Relaxed structures from a DFT study of O on C's site at the 90° Shockley partial in C (Fd-3m)

They can include metastable forms and reference structures, such as a clean host or a free molecule. Learned potentials proposed many of the starting structures, and made any amorphous part.

Carriers that the clean core traps (C576, charge -2), relaxed in r2SCAN:
576
Lattice="12.3639 -12.4029 0.0097 13.8274 12.4029 -0.0127 0 0 10.0687" pbc="T T T"
C 12.92 -10.569 0.016
C 14.334 -10.037 0.017
C 9.904 -8.525 0.013
C 14.274 -8.494 0.012
C 11.355 -7.994 0.012
C 15.699 -7.961 0.009
C 6.918 -6.464 0.012
C 11.332 -6.443 0.01
C 15.684 -6.435 0.008
C 8.389 -5.928 0.004
C 12.791 -5.927 0.009
C 12.81 -4.383 0.008
C 17.141 -4.408 0.007
C 14.276 -3.874 0.007
C 18.588 -3.923 0.018
C 5.404 -3.849 0.004
C 9.89 -3.845 0.006
C 18.623 -2.393 0.027
C 22.822 -2.42 -0.001
C 9.957 -2.292 0.008
C 14.345 -2.332 0.005
C 2.361 -1.814 0.015
C 11.472 -1.791 0.007
C 2.195 -0.247 0.032
C 11.636 -0.244 0.017
C 0.704 0.264 0.015
C 4.984 0.316 0.047
C 13.119 0.261 0.003
C 13.267 1.808 0.005
C 22.363 1.762 0.007
C 4.837 1.892 0.007
C 9.008 1.927 0.017
C 19.254 2.232 0.034
C 14.755 2.316 0.001
C 23.801 2.329 0.005
C 10.443 2.376 0.006
C 19.268 3.816 0.016
C 10.495 3.901 0.004
C 14.828 3.861 0.002
C 11.943 4.396 0.002
C 16.31 4.367 0.002
C 20.752 4.352 0.006
C 7.639 5.947 -0.002
C 11.961 5.927 0.002
C 16.326 5.924 0.002
C 9.081 6.437 0.011
C 13.406 6.442 0
C 17.793 6.444 0.003
C 9.074 7.947 0.024
C 13.385 7.983 -0.002
C 17.772 8.01 -0.002
C 10.501 8.463 -0.003
C 14.823 8.506 -0.002
C 14.757 10.053 -0.002
C 11.852 10.543 -0.011
C 20.067 -1.933 0.115
C 8.785 0.443 0.172
C 20.395 -0.452 0.409
C 7.283 0.455 0.84
C 21.889 -0.446 1.088
C 6.953 1.942 1.138
C 7.659 -3.817 1.234
C 7.676 -2.239 1.203
C 9.261 -1.743 1.249
C 18.09 -0.318 1.233
C 15.294 0.242 1.24
C 24.734 0.245 1.247
C 8.336 2.473 1.248
C 5.482 4.458 1.231
C 10.743 -10.588 1.27
C 12.17 -10.052 1.273
C 12.102 -8.506 1.271
C 16.425 -8.47 1.262
C 9.141 -8.027 1.27
C 13.539 -7.983 1.27
C 9.124 -6.451 1.266
C 13.518 -6.441 1.268
C 17.84 -6.439 1.255
C 19.284 -5.955 1.265
C 6.178 -5.939 1.27
C 10.595 -5.928 1.268
C 14.965 -5.925 1.266
C 19.287 -4.455 1.277
C 6.171 -4.351 1.26
C 10.611 -4.369 1.267
C 14.984 -4.392 1.265
C 20.718 -3.967 1.313
C 12.094 -3.862 1.267
C 16.436 -3.893 1.264
C 20.713 -2.471 1.35
C 16.495 -2.356 1.262
C 3.132 -2.321 1.275
C 12.165 -2.316 1.268
C 17.946 -1.878 1.269
C 22.112 -1.942 1.259
C 4.592 -1.762 1.283
C 13.653 -1.809 1.263
C 13.8 -0.263 1.256
C 4.439 -0.2 1.343
C 9.527 -0.191 1.31
C 2.892 0.292 1.304
C 10.982 0.283 1.283
C 19.9 1.699 1.335
C 11.116 1.832 1.269
C 15.458 1.785 1.254
C 2.712 1.855 1.269
C 21.53 2.221 1.27
C 12.579 2.332 1.265
C 16.982 2.28 1.255
C 4.102 2.403 1.26
C 17.039 3.837 1.26
C 21.489 3.819 1.262
C 12.648 3.873 1.262
C 8.353 3.959 1.258
C 18.53 4.341 1.274
C 9.792 4.425 1.262
C 14.113 4.382 1.26
C 9.803 5.936 1.267
C 14.133 5.926 1.259
C 18.537 5.923 1.264
C 11.241 6.441 1.262
C 15.592 6.443 1.259
C 11.225 7.967 1.26
C 15.569 7.996 1.258
C 12.649 8.493 1.257
C 17.024 8.528 1.258
C 12.588 10.034 1.251
C 14.001 10.567 1.254
C 13.851 12.137 1.254
C 19.542 0.16 1.467
C 7.381 -0.162 2.318
C 22.485 0.198 2.442
C 6.211 2.469 2.435
C 12.923 -10.569 2.531
C 14.335 -10.035 2.534
C 9.9 -8.529 2.527
C 14.274 -8.495 2.529
C 11.354 -7.997 2.528
C 15.699 -7.968 2.525
C 6.918 -6.465 2.528
C 11.331 -6.445 2.526
C 15.683 -6.442 2.524
C 8.387 -5.925 2.521
C 12.791 -5.928 2.526
C 17.12 -5.938 2.518
C 12.81 -4.384 2.525
C 17.131 -4.426 2.523
C 8.393 -4.343 2.511
C 18.571 -3.96 2.528
C 14.275 -3.874 2.523
C 5.434 -3.821 2.523
C 9.885 -3.839 2.525
C 18.588 -2.474 2.538
C 22.821 -2.404 2.526
C 9.941 -2.282 2.53
C 14.344 -2.334 2.521
C 5.394 -2.223 2.515
C 2.353 -1.817 2.528
C 11.465 -1.787 2.531
C 15.808 -1.834 2.516
C 7.024 -1.701 2.451
C 15.942 -0.285 2.502
C 24.032 -0.294 2.481
C 2.189 -0.246 2.538
C 11.63 -0.244 2.546
C 17.397 0.19 2.475
C 0.709 0.264 2.521
C 13.123 0.262 2.53
C 17.662 1.741 2.536
C 13.27 1.808 2.523
C 22.331 1.761 2.503
C 4.812 1.941 2.526
C 8.977 1.877 2.517
C 14.758 2.315 2.517
C 23.792 2.319 2.511
C 10.429 2.354 2.524
C 10.487 3.891 2.521
C 14.83 3.861 2.518
C 6.205 3.965 2.472
C 20.752 4.349 2.525
C 11.94 4.39 2.52
C 16.312 4.367 2.518
C 7.636 4.453 2.509
C 11.958 5.924 2.519
C 16.328 5.926 2.517
C 7.64 5.954 2.52
C 9.083 6.437 2.53
C 13.405 6.44 2.517
C 17.8 6.45 2.519
C 9.077 7.943 2.545
C 13.384 7.981 2.515
C 17.782 8.026 2.515
C 10.499 8.469 2.524
C 14.821 8.505 2.515
C 14.753 10.051 2.512
C 11.847 10.547 2.507
C 19.97 -1.944 2.647
C 8.833 0.316 2.552
C 19.247 2.237 2.582
C 19.265 3.815 2.551
C 5.034 0.444 2.698
C 19.641 -0.456 2.945
C 6.528 0.451 3.376
C 18.139 -0.445 3.613
C 21.939 -0.318 3.739
C 6.856 1.931 3.67
C 10.735 -10.59 3.783
C 12.167 -10.055 3.788
C 12.1 -8.508 3.787
C 16.423 -8.465 3.788
C 9.152 -8.011 3.787
C 13.538 -7.984 3.787
C 9.13 -6.446 3.782
C 13.517 -6.443 3.785
C 17.842 -6.438 3.775
C 6.178 -5.94 3.786
C 10.598 -5.925 3.784
C 14.963 -5.929 3.783
C 19.284 -5.949 3.787
C 6.171 -4.354 3.779
C 10.613 -4.369 3.783
C 14.98 -4.397 3.783
C 19.288 -4.445 3.796
C 20.723 -3.956 3.819
C 12.095 -3.863 3.783
C 16.429 -3.902 3.781
C 7.655 -3.818 3.769
C 16.48 -2.377 3.779
C 3.122 -2.33 3.781
C 12.168 -2.318 3.784
C 7.669 -2.234 3.752
C 17.915 -1.929 3.768
C 22.087 -1.893 3.778
C 4.561 -1.764 3.779
C 13.656 -1.809 3.78
C 9.223 -1.743 3.809
C 13.804 -0.263 3.783
C 4.291 -0.193 3.84
C 15.287 0.243 3.769
C 24.728 0.245 3.753
C 2.842 0.286 3.806
C 10.934 0.291 3.817
C 11.107 1.832 3.787
C 15.452 1.789 3.779
C 2.708 1.858 3.786
C 12.578 2.331 3.78
C 16.966 2.29 3.777
C 21.577 2.291 3.792
C 4.102 2.418 3.786
C 8.3 2.392 3.758
C 17.033 3.843 3.78
C 21.519 3.848 3.782
C 8.335 3.922 3.767
C 12.648 3.873 3.779
C 9.783 4.407 3.778
C 14.114 4.381 3.777
C 18.526 4.351 3.792
C 5.485 4.455 3.752
C 9.797 5.927 3.784
C 14.133 5.925 3.776
C 18.535 5.927 3.781
C 11.239 6.433 3.778
C 15.591 6.441 3.776
C 11.224 7.96 3.776
C 15.568 7.993 3.773
C 12.649 8.492 3.773
C 17.019 8.523 3.773
C 12.59 10.036 3.768
C 14.004 10.568 3.769
C 13.855 12.137 3.76
C 20.711 -2.45 3.852
C 9.378 -0.198 3.857
C 20.123 1.725 3.857
C 20.489 0.178 3.989
C 6.434 -0.179 4.831
C 9.904 -8.525 5.047
C 14.274 -8.494 5.047
C 11.355 -7.994 5.047
C 15.699 -7.961 5.043
C 6.918 -6.464 5.047
C 11.332 -6.443 5.044
C 15.684 -6.435 5.042
C 8.389 -5.928 5.038
C 12.791 -5.927 5.044
C 17.126 -5.928 5.036
C 8.398 -4.353 5.028
C 12.81 -4.383 5.043
C 17.141 -4.408 5.041
C 14.276 -3.874 5.041
C 5.404 -3.849 5.038
C 9.89 -3.845 5.04
C 22.822 -2.42 5.033
C 5.346 -2.293 5.028
C 9.957 -2.292 5.043
C 14.345 -2.332 5.039
C 2.361 -1.814 5.05
C 11.472 -1.791 5.041
C 15.816 -1.834 5.032
C 6.8 -1.727 4.963
C 15.989 -0.293 5.003
C 24.081 -0.288 5.013
C 17.545 0.197 4.963
C 22.633 0.191 4.979
C 0.704 0.264 5.05
C 13.119 0.261 5.037
C 17.7 1.741 5.01
C 13.267 1.808 5.039
C 22.363 1.762 5.041
C 4.837 1.892 5.041
C 14.755 2.316 5.035
C 23.801 2.329 5.039
C 6.212 2.449 4.967
C 10.443 2.376 5.04
C 10.495 3.901 5.039
C 14.828 3.861 5.036
C 6.201 3.955 5.001
C 7.635 4.443 5.023
C 11.943 4.396 5.037
C 16.31 4.367 5.037
C 20.752 4.352 5.041
C 7.639 5.947 5.032
C 11.961 5.927 5.036
C 16.326 5.924 5.036
C 9.081 6.437 5.045
C 13.406 6.442 5.034
C 17.793 6.444 5.038
C 13.385 7.983 5.033
C 17.772 8.01 5.032
C 10.501 8.463 5.031
C 14.824 8.507 5.032
C 14.757 10.053 5.032
C 11.852 10.543 5.024
C 12.92 -10.569 5.05
C 14.334 -10.037 5.051
C 18.588 -3.923 5.053
C 18.623 -2.393 5.061
C 20.067 -1.933 5.15
C 2.195 -0.247 5.067
C 11.636 -0.244 5.051
C 4.984 0.316 5.081
C 9.008 1.927 5.051
C 19.254 2.232 5.068
C 19.268 3.816 5.05
C 9.074 7.947 5.058
C 8.785 0.443 5.207
C 20.395 -0.452 5.443
C 7.283 0.455 5.875
C 21.889 -0.446 6.122
C 7.676 -2.239 6.238
C 6.953 1.942 6.173
C 10.743 -10.588 6.304
C 12.17 -10.052 6.307
C 12.102 -8.506 6.305
C 16.425 -8.47 6.296
C 9.141 -8.027 6.305
C 13.539 -7.983 6.304
C 9.124 -6.451 6.3
C 13.518 -6.441 6.302
C 17.84 -6.439 6.289
C 19.284 -5.955 6.3
C 6.178 -5.939 6.304
C 10.595 -5.928 6.303
C 14.965 -5.925 6.3
C 19.287 -4.455 6.311
C 6.171 -4.351 6.294
C 10.611 -4.369 6.301
C 14.984 -4.392 6.3
C 20.718 -3.967 6.347
C 12.094 -3.862 6.302
C 16.436 -3.893 6.299
C 7.659 -3.817 6.269
C 16.495 -2.356 6.296
C 3.132 -2.321 6.309
C 12.165 -2.316 6.302
C 17.946 -1.878 6.303
C 22.112 -1.942 6.294
C 4.592 -1.762 6.317
C 13.653 -1.809 6.297
C 9.261 -1.743 6.283
C 13.801 -0.263 6.29
C 18.091 -0.318 6.267
C 9.527 -0.191 6.344
C 15.294 0.242 6.274
C 24.734 0.245 6.282
C 2.892 0.292 6.338
C 10.982 0.283 6.317
C 11.116 1.832 6.303
C 15.458 1.785 6.289
C 2.712 1.855 6.303
C 21.53 2.221 6.305
C 12.579 2.332 6.299
C 16.982 2.28 6.289
C 4.102 2.403 6.294
C 8.336 2.473 6.282
C 17.039 3.837 6.294
C 21.489 3.819 6.296
C 12.648 3.873 6.297
C 8.353 3.959 6.292
C 18.53 4.341 6.308
C 9.792 4.425 6.296
C 14.113 4.382 6.295
C 5.482 4.458 6.265
C 9.803 5.936 6.301
C 14.133 5.926 6.294
C 18.537 5.923 6.299
C 11.241 6.441 6.296
C 15.592 6.443 6.293
C 11.225 7.967 6.295
C 15.569 7.996 6.292
C 12.649 8.493 6.291
C 17.024 8.528 6.292
C 12.588 10.034 6.285
C 14.001 10.567 6.288
C 13.851 12.137 6.288
C 20.713 -2.471 6.384
C 4.439 -0.2 6.377
C 19.9 1.699 6.369
C 19.542 0.16 6.502
C 7.381 -0.162 7.352
C 8.393 -4.343 7.546
C 5.394 -2.223 7.549
C 7.024 -1.701 7.485
C 15.942 -0.285 7.537
C 24.032 -0.294 7.516
C 17.397 0.19 7.51
C 22.485 0.199 7.477
C 22.331 1.761 7.537
C 23.792 2.319 7.545
C 6.211 2.469 7.47
C 6.205 3.965 7.507
C 7.636 4.453 7.543
C 13.384 7.981 7.55
C 17.782 8.026 7.549
C 14.821 8.505 7.549
C 14.753 10.051 7.547
C 11.847 10.547 7.541
C 12.923 -10.569 7.566
C 14.335 -10.035 7.569
C 9.9 -8.529 7.562
C 14.274 -8.495 7.563
C 11.354 -7.997 7.562
C 15.699 -7.968 7.559
C 6.918 -6.465 7.562
C 11.331 -6.445 7.561
C 15.683 -6.442 7.558
C 8.387 -5.925 7.555
C 12.791 -5.928 7.56
C 17.12 -5.938 7.553
C 12.81 -4.384 7.559
C 17.131 -4.426 7.558
C 18.571 -3.96 7.562
C 14.275 -3.874 7.557
C 5.434 -3.821 7.558
C 9.885 -3.839 7.56
C 18.588 -2.474 7.572
C 22.821 -2.404 7.56
C 9.941 -2.282 7.565
C 14.344 -2.334 7.555
C 2.353 -1.817 7.563
C 11.465 -1.787 7.565
C 15.808 -1.834 7.551
C 2.189 -0.246 7.572
C 11.63 -0.244 7.58
C 0.709 0.264 7.556
C 8.833 0.316 7.587
C 13.123 0.262 7.564
C 17.662 1.741 7.571
C 13.27 1.808 7.557
C 4.812 1.941 7.56
C 8.977 1.877 7.551
C 19.248 2.237 7.616
C 14.758 2.315 7.552
C 10.429 2.354 7.558
C 19.265 3.815 7.585
C 10.487 3.891 7.555
C 14.83 3.861 7.552
C 20.752 4.349 7.56
C 11.94 4.39 7.554
C 16.312 4.367 7.553
C 11.958 5.924 7.553
C 16.328 5.926 7.551
C 7.64 5.954 7.554
C 9.083 6.437 7.565
C 13.405 6.44 7.552
C 17.8 6.45 7.554
C 9.077 7.943 7.579
C 10.499 8.469 7.558
C 19.97 -1.944 7.681
C 5.034 0.444 7.732
C 19.641 -0.456 7.979
C 6.528 0.451 8.41
C 18.139 -0.445 8.647
C 6.856 1.931 8.704
C 10.735 -10.59 8.817
C 12.167 -10.055 8.822
C 12.1 -8.508 8.822
C 16.423 -8.465 8.823
C 9.152 -8.011 8.821
C 13.538 -7.984 8.821
C 9.13 -6.446 8.816
C 13.517 -6.443 8.82
C 17.842 -6.438 8.809
C 6.178 -5.94 8.82
C 10.598 -5.925 8.818
C 14.963 -5.929 8.817
C 19.284 -5.949 8.822
C 6.171 -4.354 8.813
C 10.613 -4.369 8.817
C 14.98 -4.397 8.817
C 19.288 -4.445 8.831
C 12.095 -3.863 8.817
C 16.429 -3.902 8.815
C 7.655 -3.818 8.804
C 16.48 -2.377 8.814
C 3.122 -2.33 8.815
C 12.168 -2.318 8.819
C 7.669 -2.234 8.786
C 17.915 -1.928 8.803
C 22.087 -1.893 8.813
C 4.561 -1.764 8.813
C 13.656 -1.809 8.815
C 9.223 -1.743 8.843
C 13.804 -0.263 8.817
C 21.939 -0.318 8.773
C 15.287 0.243 8.803
C 24.728 0.245 8.787
C 2.842 0.286 8.841
C 11.107 1.832 8.822
C 15.452 1.789 8.813
C 2.708 1.858 8.821
C 12.578 2.331 8.815
C 16.966 2.29 8.812
C 21.577 2.291 8.826
C 4.102 2.418 8.821
C 8.3 2.392 8.792
C 17.033 3.843 8.814
C 21.519 3.848 8.816
C 8.335 3.922 8.801
C 12.648 3.873 8.813
C 9.783 4.407 8.813
C 14.114 4.381 8.811
C 18.526 4.351 8.826
C 5.485 4.455 8.786
C 9.797 5.927 8.818
C 14.133 5.925 8.81
C 18.535 5.927 8.816
C 11.239 6.433 8.812
C 15.591 6.441 8.81
C 11.224 7.96 8.811
C 15.568 7.993 8.807
C 12.649 8.492 8.807
C 17.019 8.523 8.807
C 12.59 10.036 8.803
C 14.004 10.568 8.804
C 13.855 12.137 8.795
C 20.723 -3.956 8.853
C 20.711 -2.45 8.887
C 4.291 -0.193 8.875
C 9.378 -0.198 8.891
C 10.934 0.291 8.851
C 20.123 1.725 8.891
C 20.489 0.178 9.023
C 6.434 -0.179 9.865
C 6.8 -1.727 9.997
C 15.989 -0.293 10.037
C 24.081 -0.288 10.048
C 17.545 0.197 9.997
C 22.633 0.191 10.014
C 17.7 1.741 10.045
C 6.212 2.449 10.002
C 6.201 3.955 10.035
C 17.126 -5.928 10.07
C 8.398 -4.353 10.062
C 5.346 -2.293 10.062
C 15.816 -1.834 10.067
C 7.635 4.443 10.058
